Relaxed crystal structures

Ti2WPd (Fm-3m), relaxed in PBEsol:
{"group": "Fm-3m", "cell": {"a": 6.233}, "sites": [["Ti", "8c", 0.25, 0.25, 0.25], ["W", "4a", 0, 0, 0], ["Pd", "4b", 0.5, 0.5, 0.5]]}

Ti4WIr3 (P4/mmm), relaxed in r2SCAN:
{"group": "P4/mmm", "cell": {"a": 3.137, "c": 12.281}, "sites": [["W", "1a", 0, 0, 0], ["Ir", "1b", 0, 0, 0.5], ["Ir", "2g", 0, 0, 0.2564], ["Ti", "2h", 0.5, 0.5, 0.124], ["Ti", "2h", 0.5, 0.5, 0.3751]]}
